Relaxed surfaces of RuIr3O8 (Immm)

Miller indices refer to the conventional cell with roughly a = 6.4 Å, b = 6.4 Å, c = 6.4 Å. A slab's termination, or an adsorbate's site, needn't be the most stable one. Unless it was free, the lattice is the bulk crystal's, which may come from another functional.

A (001) slab with S added as an adsorbate (Ir9O24Ru3S), relaxed in RPBE with the first 22 atoms held:
37
Lattice="6.3592 0 0 0 6.4499 0 0 0 23.3694" pbc="T T F"
O 0 0 5.98
O 3.18 0 5.988
O 1.597 1.995 7.144
O 4.762 1.995 7.144
O 1.597 4.455 7.144
O 4.762 4.455 7.144
Ir 1.584 0 7.165
Ir 4.775 0 7.165
Ir 0 3.225 7.246
Ru 3.18 3.225 7.289
O 3.18 0 8.437
O 0 0 8.454
O 0 3.225 9.201
O 3.18 3.225 9.184
Ru 0 0 10.435
Ir 3.18 0 10.435
O 1.586 1.235 10.435
O 4.773 1.235 10.435
Ir 1.599 3.225 10.435
Ir 4.76 3.225 10.435
O 1.586 5.215 10.435
O 4.773 5.215 10.435
O 0 3.289 11.668
O 3.18 3.268 11.663
O 3.18 6.217 12.421
O 0 6.364 12.451
O 1.639 1.897 13.523
O 4.72 1.897 13.523
Ru 3.18 3.162 13.546
Ir 1.615 6.391 13.702
Ir 4.744 6.391 13.702
Ir 0 3.066 13.808
O 1.587 4.363 13.87
O 4.772 4.363 13.87
O 3.18 0.024 14.878
O 0 0.321 15.06
S 0 1.91 15.783

A (001) slab with S added as an adsorbate (Ir9O24Ru3S), relaxed in RPBE with the first 22 atoms held:
37
Lattice="6.3592 0 0 0 6.4499 0 0 0 23.3694" pbc="T T F"
O 0 0 5.98
O 3.18 0 5.988
O 1.597 1.995 7.144
O 4.762 1.995 7.144
O 1.597 4.455 7.144
O 4.762 4.455 7.144
Ir 1.584 0 7.165
Ir 4.775 0 7.165
Ir 0 3.225 7.246
Ru 3.18 3.225 7.289
O 3.18 0 8.437
O 0 0 8.454
O 0 3.225 9.201
O 3.18 3.225 9.184
Ru 0 0 10.435
Ir 3.18 0 10.435
O 1.586 1.235 10.435
O 4.773 1.235 10.435
Ir 1.599 3.225 10.435
Ir 4.76 3.225 10.435
O 1.586 5.215 10.435
O 4.773 5.215 10.435
O 0 3.225 11.69
O 3.18 3.225 11.663
O 0 0 12.405
O 3.18 0 12.423
Ru 3.18 3.225 13.551
Ir 1.584 0 13.685
Ir 4.775 0 13.685
O 1.606 1.99 13.675
O 4.753 1.99 13.675
O 1.606 4.46 13.675
O 4.753 4.46 13.675
Ir 0 3.225 13.831
O 0 0 14.871
O 3.18 0 14.864
S 0 3.225 15.999
